Relaxed point defects in AlTlBeO4 (Pnma)

Each is one defect in a periodic cell, named by the atoms that it adds and removes. Nearby atoms may have rearranged, and its site needn't be the most stable one. Unless it was free, the lattice is the bulk crystal's, which may come from another functional.

O in place of one Al atom (Al15Be16O65Tl16, charge -3), loosely relaxed in r2SCAN:
112
Lattice="0 -5.8751 -9.2325 0 5.8751 -9.2325 10.6978 -5.8751 0" pbc="T T T"
O 6.842 -3.125 -17.319
Tl 8.357 -4.426 -16.179
Al 5.366 -2.923 -16.159
Tl 2.389 -1.452 -16.238
O 6.003 -1.471 -15.121
O 9.167 -6.087 -14.986
O 6.083 -4.389 -15.048
O 3.849 -2.725 -15.024
O 3.905 -0.184 -14.967
O 0.583 -1.498 -14.882
O 0.725 1.454 -14.914
Be 4.581 -1.461 -14.195
Tl 2.972 -4.401 -13.95
Al 0.016 2.902 -13.874
Al 0.002 -0.023 -13.847
Tl 7.793 -1.44 -13.716
Be 6.156 -4.381 -13.482
O 10.09 -4.436 -12.807
O 1.57 -3.086 -12.816
O 9.969 -7.338 -12.729
O 6.85 -5.672 -12.678
O 6.86 -3.113 -12.677
O 1.521 0.133 -12.7
O 1.555 2.707 -12.722
O 4.735 -4.394 -12.56
O 4.626 -1.481 -12.62
Be 0.873 -4.358 -11.914
Be 0.831 1.435 -11.902
Tl 2.397 -1.517 -11.562
Al 5.342 -5.874 -11.532
Tl 8.301 -4.398 -11.456
Al 5.369 -2.925 -11.511
Al 5.369 -0.002 -11.533
Be 9.909 -7.309 -11.16
Be 9.982 -1.585 -11.215
O 8.841 -0.486 -11.053
O 5.994 -7.344 -10.512
O 6 -1.462 -10.481
O 9.214 -8.575 -10.39
O 3.869 -6.073 -10.394
O 9.186 -6.044 -10.374
O 6.097 -4.413 -10.438
O 0.959 -4.06 -10.435
O 3.878 -2.758 -10.37
O 9.196 -2.835 -10.35
O 3.86 -0.193 -10.386
O 6.075 1.474 -10.445
O 0.785 1.41 -10.327
O 0.6 4.242 -10.331
O 0.621 -1.409 -10.247
O 9.072 0.353 -9.736
Be 4.571 -7.333 -9.584
Be 4.584 -1.474 -9.583
Tl 2.882 -4.444 -9.324
Al 0.049 -2.969 -9.251
Tl 2.933 1.468 -9.331
Al 10.684 -2.911 -9.186
Al 0.016 0.001 -9.221
Tl 7.788 -7.346 -9.124
Tl 7.846 -1.441 -9.088
Be 6.146 -4.396 -8.861
Be 6.146 1.458 -8.869
O 10.117 -4.467 -8.188
O 10.122 -10.041 -8.057
O 9.938 -7.272 -8.127
O 6.878 -5.681 -8.061
O 1.55 -3.07 -8.077
O 6.848 -3.119 -8.069
O 1.549 0.186 -8.074
O 1.521 2.734 -8.064
O 4.644 -7.333 -8.015
O 4.739 -4.407 -7.959
O 9.769 -1.847 -7.994
O 4.616 -1.461 -8.006
O 6.802 0.188 -8.034
O 1.748 -5.574 -7.872
O 4.707 1.482 -7.941
Be 0.805 -4.421 -7.296
Be 0.824 1.447 -7.283
Tl 2.422 -1.484 -7.008
Al 5.36 -5.864 -6.919
Tl 8.335 -4.375 -6.879
Al 5.352 -2.944 -6.928
Al 5.35 0.014 -6.906
Be 9.89 -7.343 -6.556
Be 9.845 -1.543 -6.519
O 5.97 -1.465 -5.882
O 6.1 -4.387 -5.833
O 3.865 -2.754 -5.764
O 3.849 -0.192 -5.767
O 9.159 -8.617 -5.745
O 9.204 -6.041 -5.734
O 0.637 -1.476 -5.67
O 0.746 1.447 -5.713
O 9.139 -2.812 -5.613
Be 4.546 -1.48 -4.963
Tl 2.927 -4.436 -4.735
Al 0.034 -0.02 -4.602
Al 0.01 2.924 -4.603
Tl 7.742 -1.443 -4.52
Be 6.118 -4.4 -4.266
O 10.057 -7.437 -3.579
O 10.13 -4.407 -3.555
O 6.806 -5.659 -3.505
O 6.815 -3.102 -3.46
O 1.553 0.195 -3.473
O 4.602 -1.463 -3.394
O 4.701 -4.395 -3.325
Tl 8.29 -4.3 -2.272
Al 5.326 -2.936 -2.297
Tl 2.342 -1.477 -2.307
O 3.859 -2.743 -1.135

O in place of one Al atom (Al15Be16O65Tl16, charge -2, atomic moments summing to 0.9 μB), loosely relaxed in r2SCAN:
112
Lattice="0 -5.8751 -9.2325 0 5.8751 -9.2325 10.6978 -5.8751 0" pbc="T T T"
O 6.851 -3.139 -17.311
Al 5.359 -2.942 -16.159
Tl 2.392 -1.461 -16.248
Tl 8.342 -4.406 -16.144
O 5.999 -1.487 -15.116
O 9.173 -6.072 -15.005
O 6.087 -4.408 -15.049
O 3.852 -2.742 -15.02
O 3.89 -0.206 -14.964
O 0.585 -1.482 -14.892
O 0.713 1.46 -14.921
Be 4.574 -1.478 -14.19
Al 10.695 -5.884 -13.853
Tl 2.97 -4.406 -13.948
Al 0.021 -2.93 -13.863
Tl 7.781 -1.463 -13.739
Be 6.153 -4.397 -13.479
O 10.078 -4.415 -12.806
O 1.573 -3.069 -12.82
O 9.955 -7.327 -12.742
O 6.849 -5.68 -12.676
O 6.867 -3.126 -12.675
O 1.509 0.144 -12.695
O 1.543 2.715 -12.726
O 4.737 -4.402 -12.556
O 4.653 -1.478 -12.615
Be 0.872 -4.337 -11.922
Be 0.821 1.446 -11.898
Tl 2.402 -1.507 -11.565
Al 5.351 -5.88 -11.528
Al 5.369 -2.935 -11.513
Al 5.381 -0.005 -11.517
Tl 8.308 -4.381 -11.444
Be 9.901 -7.303 -11.174
Be 10.061 -1.568 -11.179
O 5.993 -7.358 -10.521
O 6.02 -1.471 -10.478
O 6.111 1.478 -10.456
O 9.203 -8.592 -10.4
O 3.878 -6.079 -10.389
O 9.164 -6.044 -10.377
O 6.107 -4.416 -10.432
O 0.942 -4.063 -10.435
O 3.878 -2.763 -10.372
O 9.155 -2.699 -10.39
O 3.87 -0.198 -10.378
O 0.608 -1.409 -10.26
O 0.745 1.41 -10.326
O 0.678 4.173 -10.332
Be 4.567 -7.35 -9.584
Be 4.574 -1.485 -9.577
O 8.917 0.32 -9.639
Tl 2.871 -4.455 -9.331
Al 0.053 -2.954 -9.258
Tl 2.926 1.464 -9.326
Al 10.69 -2.917 -9.182
Al 0 0.001 -9.227
Tl 7.771 -7.352 -9.13
Tl 7.783 -1.541 -9.011
Be 6.124 -4.435 -8.853
Be 6.157 1.451 -8.875
O 10.089 -4.461 -8.2
O 10.108 -10.086 -8.104
O 9.933 -7.293 -8.133
O 6.865 -5.705 -8.054
O 1.526 -3.077 -8.07
O 1.531 0.176 -8.084
O 1.519 2.719 -8.057
O 4.641 -7.356 -8.014
O 4.716 -4.433 -7.953
O 6.821 -3.175 -8.031
O 9.781 -1.824 -8.016
O 4.612 -1.483 -8.006
O 6.816 0.174 -8.042
O 4.716 1.466 -7.951
O 1.737 -5.589 -7.89
Be 0.808 -4.44 -7.3
Be 0.819 1.443 -7.289
Tl 2.409 -1.487 -7.008
Al 5.346 -5.888 -6.917
Tl 8.323 -4.401 -6.851
Al 5.32 -2.973 -6.913
Al 5.344 -0.002 -6.919
Be 9.896 -7.341 -6.558
Be 9.852 -1.533 -6.535
O 5.954 -1.48 -5.889
O 6.081 -4.428 -5.825
O 3.845 -2.767 -5.758
O 3.84 -0.2 -5.776
O 9.176 -8.614 -5.741
O 9.2 -6.049 -5.734
O 0.631 -1.468 -5.653
O 0.746 1.45 -5.725
O 9.133 -2.794 -5.638
Be 4.534 -1.487 -4.968
Tl 2.917 -4.451 -4.732
Al 0.016 -2.952 -4.626
Tl 7.734 -1.415 -4.556
Al 0.033 0 -4.61
Be 6.098 -4.415 -4.266
O 10.134 -4.367 -3.598
O 10.02 -7.374 -3.539
O 6.88 -5.657 -3.454
O 6.76 -3.077 -3.52
O 1.541 0.21 -3.469
O 4.578 -1.468 -3.395
O 4.707 -4.428 -3.323
Tl 8.284 -4.197 -2.398
Al 5.317 -2.945 -2.301
Tl 2.382 -1.472 -2.348
O 9.403 -5.966 -1.628
O 3.865 -2.762 -1.138

O in place of one Tl atom (Al16Be16O65Tl15, charge +1, atomic moments summing to 1.7 μB), loosely relaxed in r2SCAN:
112
Lattice="0 -5.8751 -9.2325 0 5.8751 -9.2325 10.6978 -5.8751 0" pbc="T T T"
O 6.791 -3.097 -17.34
Al 5.32 -2.912 -16.156
Tl 2.356 -1.476 -16.233
Tl 8.281 -4.405 -16.118
O 6.053 -4.372 -15.067
O 5.943 -1.426 -15.115
O 9.153 -6.078 -15.017
O 3.803 -2.639 -14.986
O 0.602 1.459 -14.967
O 0.608 -1.474 -14.888
O 3.93 0.015 -14.713
Be 4.615 -1.496 -14.13
Al 10.693 -5.848 -13.884
Tl 2.942 -4.405 -13.931
Al 0.018 2.896 -13.875
Tl 7.778 -1.494 -13.754
Be 6.147 -4.406 -13.491
O 9.945 -7.356 -12.767
O 10.045 -4.418 -12.823
O 6.845 -5.694 -12.685
O 1.515 -3.133 -12.709
O 6.856 -3.131 -12.684
O 1.423 0.149 -12.677
O 1.448 2.741 -12.687
O 4.719 -4.405 -12.579
O 4.65 -1.513 -12.594
Be 0.818 -4.426 -11.904
Be 0.819 1.459 -11.921
Tl 2.399 -1.462 -11.635
Al 5.338 -5.853 -11.528
Tl 8.305 -4.415 -11.471
Al 5.356 -2.965 -11.514
Al 5.376 -0.096 -11.524
Be 9.894 -7.351 -11.191
Be 9.897 -1.492 -11.185
O 5.967 -7.294 -10.459
O 5.983 -1.496 -10.477
O 5.968 1.474 -10.529
O 9.181 -8.644 -10.396
O 3.809 -6.055 -10.408
O 9.198 -6.077 -10.382
O 6.075 -4.406 -10.446
O 3.828 -2.754 -10.391
O 9.195 -2.765 -10.376
O 3.845 -0.201 -10.422
O 9.187 -0.201 -10.388
O 0.747 -4.426 -10.332
O 0.618 -1.495 -10.277
O 0.759 1.447 -10.33
O 0.626 4.394 -10.27
Be 4.502 -7.293 -9.568
Be 4.528 -1.484 -9.584
Tl 2.953 -4.407 -9.293
Tl 2.926 1.45 -9.349
Al 0.006 -2.962 -9.245
Al 0.019 -0.027 -9.24
Al 0.014 2.92 -9.246
Al 0.007 5.861 -9.244
Tl 7.784 -7.351 -9.141
Tl 7.773 -1.459 -9.133
Be 6.172 -4.393 -8.88
Be 6.081 1.491 -8.906
O 10.071 -10.301 -8.226
O 10.101 -4.429 -8.217
O 9.952 -7.363 -8.147
O 1.515 -5.702 -8.07
O 6.892 -5.677 -8.09
O 1.502 -3.145 -8.089
O 6.875 -3.116 -8.08
O 9.961 -1.485 -8.141
O 1.524 0.143 -8.083
O 6.817 0.221 -8.114
O 1.518 2.725 -8.097
O 4.544 -7.246 -7.96
O 4.601 -1.463 -8.011
O 4.679 1.497 -7.951
O 4.751 -4.403 -7.941
Be 0.802 -4.415 -7.277
Be 0.828 1.439 -7.296
Tl 2.393 -1.523 -6.961
Al 5.443 -5.825 -6.937
Tl 8.348 -4.399 -6.88
Al 5.377 -2.923 -6.934
Al 5.333 0.016 -6.931
Be 9.887 -7.354 -6.571
Be 9.878 -1.475 -6.567
O 6.168 -4.4 -5.858
O 5.993 -1.446 -5.902
O 9.157 -8.628 -5.781
O 9.182 -6.067 -5.765
O 9.183 -2.759 -5.754
O 3.891 -2.731 -5.792
O 3.839 -0.201 -5.758
O 0.601 -1.481 -5.659
O 0.753 1.46 -5.72
Be 4.572 -1.481 -4.954
O 3.62 -4.777 -4.59
Al 0.004 -0.016 -4.622
Al 0.002 2.927 -4.62
Tl 7.75 -1.467 -4.532
Be 6.254 -4.429 -4.317
O 4.664 -4.596 -3.615
O 10.082 -4.418 -3.594
O 9.949 -7.356 -3.529
O 6.775 -3.145 -3.457
O 1.512 0.168 -3.478
O 6.861 -5.692 -3.445
O 4.628 -1.479 -3.381
Tl 2.396 -1.523 -2.433
Tl 8.309 -4.417 -2.243
Al 5.384 -2.829 -2.25
O 3.85 -2.737 -1.16

O in place of one Tl atom (Al16Be16O65Tl15, charge -1), loosely relaxed in r2SCAN:
112
Lattice="0 -5.8751 -9.2325 0 5.8751 -9.2325 10.6978 -5.8751 0" pbc="T T T"
O 6.811 -3.08 -17.342
Al 5.341 -2.9 -16.16
Tl 2.367 -1.467 -16.212
Tl 8.307 -4.404 -16.095
O 6.088 -4.35 -15.068
O 5.971 -1.43 -15.133
O 9.151 -6.094 -15.012
O 3.821 -2.656 -15.004
O 0.591 1.449 -14.98
O 0.602 -1.484 -14.88
O 3.979 -0.045 -14.705
Be 4.619 -1.49 -14.15
Tl 2.93 -4.402 -13.936
Al 0.008 0.04 -13.886
Al 0.052 2.874 -13.882
Tl 7.79 -1.496 -13.748
O 3.564 0.874 -13.639
Be 6.148 -4.4 -13.488
O 9.869 -7.419 -12.766
O 10.016 -4.404 -12.841
O 6.838 -5.684 -12.679
O 1.506 -3.139 -12.715
O 6.857 -3.131 -12.679
O 1.427 2.739 -12.676
O 4.716 -4.396 -12.578
O 4.672 -1.519 -12.608
O 1.319 0.095 -12.634
Be 0.817 -4.43 -11.911
Be 0.84 1.442 -11.929
Tl 2.399 -1.411 -11.683
Al 5.322 -5.854 -11.541
Tl 8.306 -4.417 -11.475
Al 5.348 -2.954 -11.522
Al 5.386 -0.07 -11.547
Be 9.895 -7.363 -11.194
Be 9.896 -1.489 -11.18
O 5.957 -7.295 -10.473
O 5.994 -1.483 -10.499
O 6.013 1.484 -10.519
O 9.171 -8.65 -10.38
O 3.792 -6.06 -10.419
O 9.2 -6.078 -10.384
O 6.06 -4.398 -10.443
O 9.191 -2.77 -10.37
O 3.818 -2.728 -10.404
O 3.868 -0.175 -10.435
O 9.178 -0.202 -10.375
O 0.739 -4.433 -10.339
O 0.61 -1.512 -10.271
O 0.762 1.446 -10.317
O 0.618 4.395 -10.258
Be 4.495 -7.297 -9.579
Be 4.537 -1.453 -9.604
Tl 2.944 -4.397 -9.314
Tl 2.928 1.436 -9.325
Al 0.005 -2.963 -9.243
Al 0.034 -0.042 -9.238
Al 0.019 2.916 -9.244
Al 0.007 5.854 -9.242
Tl 7.776 -7.332 -9.148
Tl 7.763 -1.459 -9.125
Be 6.15 -4.381 -8.876
Be 6.111 1.508 -8.907
O 10.061 -10.308 -8.241
O 10.105 -4.44 -8.216
O 9.942 -7.363 -8.142
O 1.513 -5.711 -8.07
O 6.872 -5.666 -8.095
O 1.49 -3.154 -8.1
O 6.858 -3.107 -8.083
O 9.956 -1.491 -8.133
O 1.535 0.118 -8.065
O 6.849 0.247 -8.112
O 1.521 2.721 -8.083
O 4.545 -7.236 -7.968
O 4.641 -1.411 -8.048
O 4.708 1.518 -7.962
O 4.737 -4.388 -7.945
Be 0.796 -4.42 -7.26
Be 0.829 1.423 -7.292
Al 5.422 -5.801 -6.913
Tl 8.334 -4.4 -6.887
Al 5.335 -2.885 -6.925
Tl 2.431 -1.571 -6.913
Al 5.348 0.034 -6.938
Be 9.889 -7.349 -6.566
Be 9.875 -1.484 -6.56
O 6.182 -4.389 -5.866
O 6.027 -1.412 -5.915
O 9.152 -8.614 -5.783
O 9.187 -6.059 -5.776
O 9.188 -2.774 -5.773
O 3.908 -2.685 -5.81
O 3.878 -0.123 -5.763
O 0.596 -1.482 -5.652
O 0.742 1.456 -5.719
Be 4.554 -1.473 -4.995
Al 10.693 -5.897 -4.616
Al 10.681 -2.953 -4.614
Tl 7.747 -1.469 -4.527
Be 6.227 -4.423 -4.322
O 4.722 -4.599 -3.562
O 10.073 -4.424 -3.589
O 9.92 -7.322 -3.52
O 6.892 -5.689 -3.457
O 6.776 -3.144 -3.46
O 1.502 0.168 -3.478
O 4.632 -1.466 -3.397
Tl 2.387 -1.558 -2.468
Al 5.365 -2.843 -2.276
Tl 8.307 -4.413 -2.24
O 3.859 -2.751 -1.155

O in place of one Tl atom (Al16Be16O65Tl15, charge -3), loosely relaxed in r2SCAN:
112
Lattice="0 -5.8751 -9.2325 0 5.8751 -9.2325 10.6978 -5.8751 0" pbc="T T T"
O 6.88 -3.109 -17.272
Tl 2.33 -1.479 -16.257
Al 5.38 -2.905 -16.129
Tl 8.34 -4.395 -16.035
O 6.076 -1.473 -15.116
O 2.892 0.206 -15.113
O 9.126 -6.102 -14.984
O 6.109 -4.383 -15.033
O 3.901 -2.685 -14.973
O 0.517 1.466 -15.01
O 0.547 -1.487 -14.872
O 4.249 -0.058 -14.795
Be 4.647 -1.471 -14.161
Tl 2.956 -4.37 -13.938
Al 0.037 0.039 -13.887
Al 0.038 2.881 -13.881
Al 10.674 -8.803 -13.839
Tl 7.796 -1.455 -13.706
Be 6.145 -4.395 -13.459
O 10.014 -4.407 -12.838
O 9.889 -7.4 -12.742
O 6.832 -5.677 -12.656
O 1.512 -3.117 -12.719
O 6.846 -3.123 -12.654
O 1.399 2.764 -12.672
O 4.638 -1.503 -12.594
O 1.353 0.138 -12.632
O 4.715 -4.396 -12.547
Be 0.822 -4.406 -11.921
Be 0.854 1.461 -11.921
Tl 2.422 -1.381 -11.707
Al 5.321 -5.876 -11.528
Tl 8.303 -4.416 -11.469
Al 5.338 -2.933 -11.508
Al 5.343 0.045 -11.545
Be 9.907 -7.34 -11.182
Be 9.905 -1.485 -11.184
O 5.96 -7.336 -10.494
O 5.972 -1.457 -10.497
O 9.181 -8.617 -10.382
O 3.807 -6.077 -10.393
O 9.203 -6.06 -10.37
O 0.716 -4.389 -10.365
O 6.068 -4.398 -10.429
O 9.186 -2.76 -10.377
O 3.807 -2.736 -10.378
O 3.861 -0.182 -10.382
O 9.173 -0.2 -10.396
O 6.152 1.474 -10.385
O 0.627 -1.484 -10.263
O 0.768 1.464 -10.307
O 0.613 4.402 -10.267
Be 4.538 -7.331 -9.566
Be 4.541 -1.454 -9.585
Al 10.696 -8.819 -9.252
Tl 2.944 -4.421 -9.258
Tl 2.96 1.434 -9.302
Tl 7.757 -7.353 -9.16
Al 0.034 -0.022 -9.231
Al 0.001 2.928 -9.248
Tl 7.745 -1.446 -9.138
Be 6.157 -4.373 -8.865
Be 6.187 1.485 -8.828
O 10.013 -10.274 -8.268
O 1.43 -5.676 -8.171
O 10.099 -4.424 -8.206
O 9.949 -7.342 -8.133
O 6.901 -5.663 -8.094
O 1.472 -3.131 -8.096
O 6.855 -3.098 -8.08
O 9.936 -1.489 -8.133
O 1.538 0.134 -8.051
O 1.51 2.727 -8.081
O 4.663 -7.297 -7.986
O 4.642 -1.423 -8.025
O 6.878 0.212 -8.03
O 4.763 -4.399 -7.945
O 4.744 1.501 -7.924
Be 0.782 -4.424 -7.289
Be 0.818 1.428 -7.282
Al 5.443 -5.852 -6.932
Al 5.338 -2.918 -6.885
Tl 2.44 -1.582 -6.906
Al 5.361 0.016 -6.898
Tl 8.309 -4.393 -6.837
Be 9.892 -7.328 -6.556
Be 9.859 -1.487 -6.548
O 6.008 -1.43 -5.88
O 9.155 -8.577 -5.752
O 9.224 -6.038 -5.771
O 6.207 -4.347 -5.836
O 9.182 -2.775 -5.763
O 3.893 -2.717 -5.778
O 3.865 -0.138 -5.753
O 0.756 1.469 -5.715
O 0.609 -1.474 -5.644
Be 4.538 -1.496 -4.977
Al 0.013 -0.005 -4.613
Tl 7.747 -1.472 -4.5
Be 6.053 -4.389 -4.243
O 10.084 -4.411 -3.595
O 9.927 -7.306 -3.518
O 6.865 -5.686 -3.451
O 1.52 0.182 -3.474
O 6.863 -3.101 -3.424
O 4.61 -1.451 -3.387
O 4.769 -4.389 -3.269
Tl 2.416 -1.57 -2.474
Al 5.329 -2.964 -2.297
Tl 8.292 -4.396 -2.245
O 3.852 -2.749 -1.101
Al 10.68 -5.858 -0.047

O in place of one Tl atom (Al16Be16O65Tl15, charge +2, atomic moments summing to 2.6 μB), loosely relaxed in r2SCAN:
112
Lattice="0 -5.8751 -9.2325 0 5.8751 -9.2325 10.6978 -5.8751 0" pbc="T T T"
O 6.786 -3.1 -17.347
Al 5.315 -2.914 -16.159
Tl 2.362 -1.483 -16.232
Tl 8.255 -4.402 -16.135
O 6.054 -4.378 -15.074
O 5.939 -1.431 -15.115
O 9.172 -6.057 -15.027
O 3.802 -2.645 -14.985
O 0.584 1.466 -14.956
O 0.611 -1.464 -14.882
O 3.925 0.011 -14.713
Be 4.612 -1.503 -14.129
Al 10.653 -5.875 -13.858
Tl 2.952 -4.404 -13.928
Al 10.665 -2.944 -13.852
Tl 7.765 -1.491 -13.766
Be 6.153 -4.409 -13.497
O 9.962 -7.34 -12.76
O 10.032 -4.415 -12.824
O 6.853 -5.7 -12.692
O 1.521 -3.128 -12.705
O 6.864 -3.131 -12.69
O 1.426 0.174 -12.693
O 1.442 2.72 -12.712
O 4.729 -4.41 -12.581
O 4.642 -1.519 -12.592
Be 0.821 -4.425 -11.896
Be 0.777 1.462 -11.912
Tl 2.413 -1.489 -11.619
Al 5.346 -5.857 -11.53
Tl 8.291 -4.417 -11.453
Al 5.363 -2.968 -11.515
Al 5.374 -0.097 -11.526
Be 9.894 -7.35 -11.183
Be 9.894 -1.488 -11.178
O 5.967 -7.302 -10.462
O 5.983 -1.496 -10.478
O 5.955 1.472 -10.534
O 9.188 -8.646 -10.394
O 3.821 -6.051 -10.404
O 9.198 -6.076 -10.382
O 6.086 -4.41 -10.449
O 3.842 -2.766 -10.383
O 9.197 -2.763 -10.377
O 3.832 -0.211 -10.427
O 9.194 -0.195 -10.383
O 0.756 -4.424 -10.323
O 0.626 -1.486 -10.283
O 0.75 1.452 -10.336
O 0.634 4.39 -10.279
Be 4.508 -7.295 -9.567
Be 4.533 -1.49 -9.583
Tl 2.927 1.449 -9.354
Tl 2.964 -4.409 -9.279
Al 0.011 -2.959 -9.244
Al 0.013 -0.02 -9.237
Al 0.01 2.921 -9.241
Tl 7.785 -7.352 -9.146
Tl 7.774 -1.459 -9.138
Be 6.179 -4.397 -8.88
Be 6.071 1.487 -8.913
O 10.08 -10.298 -8.204
O 9.961 -7.36 -8.151
O 10.097 -4.425 -8.21
O 1.522 -5.7 -8.061
O 6.896 -5.681 -8.088
O 1.509 -3.14 -8.082
O 6.879 -3.117 -8.081
O 9.972 -1.483 -8.145
O 1.52 0.153 -8.088
O 6.809 0.217 -8.12
O 1.518 2.726 -8.101
O 4.544 -7.251 -7.961
O 4.597 -1.469 -8.008
O 4.673 1.494 -7.953
O 4.757 -4.406 -7.942
Be 0.816 -4.411 -7.296
Be 0.828 1.444 -7.295
Tl 2.391 -1.504 -6.971
Al 5.444 -5.829 -6.937
Tl 8.347 -4.399 -6.874
Al 5.381 -2.928 -6.937
Al 5.327 0.013 -6.933
Be 9.892 -7.353 -6.576
Be 9.887 -1.468 -6.573
O 6.168 -4.4 -5.859
O 5.986 -1.451 -5.901
O 9.167 -8.64 -5.791
O 9.179 -6.074 -5.759
O 3.88 -2.733 -5.796
O 3.834 -0.208 -5.758
O 9.182 -2.743 -5.747
O 0.601 -1.485 -5.654
O 0.756 1.464 -5.717
Be 4.57 -1.48 -4.953
O 3.623 -4.781 -4.592
Al 0.008 -0.009 -4.624
Al 0.01 2.927 -4.62
Tl 7.741 -1.471 -4.541
Be 6.256 -4.432 -4.318
O 4.662 -4.6 -3.616
O 10.089 -4.415 -3.591
O 9.959 -7.363 -3.523
O 6.778 -3.147 -3.458
O 1.516 0.163 -3.475
O 6.863 -5.693 -3.444
O 4.619 -1.482 -3.381
Tl 2.411 -1.493 -2.415
Al 5.382 -2.834 -2.254
Tl 8.311 -4.414 -2.243
O 3.836 -2.732 -1.17
Al 0.013 -0.012 -0.009

O in place of one Tl atom (Al16Be16O65Tl15, charge -2, atomic moments summing to 0.9 μB), loosely relaxed in r2SCAN:
112
Lattice="0 -5.8751 -9.2325 0 5.8751 -9.2325 10.6978 -5.8751 0" pbc="T T T"
O 6.848 -3.068 -17.265
Tl 2.319 -1.528 -16.279
Al 5.347 -2.891 -16.132
Tl 8.334 -4.399 -16.047
O 5.984 -1.419 -15.113
O 9.141 -6.11 -14.99
O 6.074 -4.341 -15.031
O 3.809 -2.633 -14.995
O 2.89 0.377 -15.019
O 0.515 1.46 -14.997
O 0.589 -1.499 -14.893
O 4.145 -0.004 -14.78
Be 4.611 -1.484 -14.149
Tl 2.944 -4.393 -13.916
Al 0.032 0.026 -13.88
Al 0.028 2.881 -13.873
Tl 7.784 -1.457 -13.717
Be 6.145 -4.382 -13.46
O 9.932 -7.395 -12.755
O 10.032 -4.428 -12.825
O 6.84 -5.666 -12.663
O 1.521 -3.143 -12.71
O 6.852 -3.111 -12.66
O 1.422 0.138 -12.691
O 1.402 2.761 -12.679
O 4.716 -4.38 -12.554
O 4.641 -1.487 -12.604
Be 0.821 -4.433 -11.91
Be 0.87 1.451 -11.939
Tl 2.415 -1.401 -11.683
Al 5.327 -5.864 -11.529
Tl 8.309 -4.419 -11.47
Al 5.349 -2.922 -11.512
Al 5.349 0.055 -11.544
Be 9.913 -7.364 -11.189
Be 9.902 -1.493 -11.179
O 5.951 -7.321 -10.478
O 5.983 -1.445 -10.501
O 9.197 -8.645 -10.386
O 3.802 -6.056 -10.4
O 9.205 -6.086 -10.382
O 6.071 -4.386 -10.432
O 9.185 -2.773 -10.375
O 3.826 -2.721 -10.382
O 3.868 -0.173 -10.387
O 9.183 -0.208 -10.381
O 6.147 1.487 -10.389
O 0.741 -4.431 -10.342
O 0.629 -1.506 -10.265
O 0.766 1.429 -10.323
O 0.619 4.381 -10.258
Be 4.516 -7.31 -9.573
Be 4.552 -1.44 -9.586
Tl 2.953 -4.4 -9.298
Al 10.696 -2.975 -9.256
Tl 2.948 1.43 -9.313
Al -0.001 5.852 -9.255
Tl 7.765 -7.358 -9.18
Al 0.007 -2.967 -9.246
Al 0.032 -0.049 -9.232
Tl 7.746 -1.438 -9.138
Be 6.168 -4.364 -8.869
Be 6.174 1.511 -8.828
O 10.046 -10.309 -8.254
O 10.094 -4.452 -8.216
O 9.941 -7.375 -8.138
O 1.484 -5.719 -8.101
O 6.907 -5.659 -8.1
O 1.488 -3.165 -8.097
O 6.868 -3.092 -8.073
O 9.947 -1.502 -8.131
O 1.533 0.106 -8.057
O 1.5 2.685 -8.102
O 4.57 -7.245 -7.967
O 4.652 -1.409 -8.025
O 6.877 0.238 -8.028
O 4.761 -4.388 -7.937
O 4.727 1.521 -7.925
Be 0.782 -4.431 -7.271
Be 0.815 1.397 -7.289
Al 5.477 -5.804 -6.938
Al 5.346 -2.891 -6.893
Tl 2.435 -1.59 -6.904
Al 5.353 0.036 -6.9
Tl 8.327 -4.388 -6.848
Be 9.882 -7.345 -6.56
Be 9.868 -1.496 -6.552
O 6.016 -1.411 -5.884
O 9.13 -8.592 -5.751
O 9.203 -6.051 -5.773
O 6.199 -4.354 -5.836
O 9.199 -2.779 -5.757
O 3.904 -2.696 -5.786
O 0.594 -1.484 -5.651
O 3.865 -0.126 -5.748
O 0.754 1.452 -5.718
Be 4.549 -1.479 -4.971
Al 10.693 -2.951 -4.607
Al 0.003 -0.021 -4.611
Tl 7.76 -1.46 -4.507
Be 6.091 -4.37 -4.238
O 10.084 -4.423 -3.585
O 9.921 -7.321 -3.516
O 6.877 -5.681 -3.455
O 1.509 0.16 -3.471
O 6.878 -3.09 -3.426
O 4.625 -1.441 -3.381
O 4.786 -4.387 -3.287
Tl 2.42 -1.58 -2.472
Al 5.331 -2.954 -2.298
Tl 8.297 -4.411 -2.233
O 3.852 -2.743 -1.101
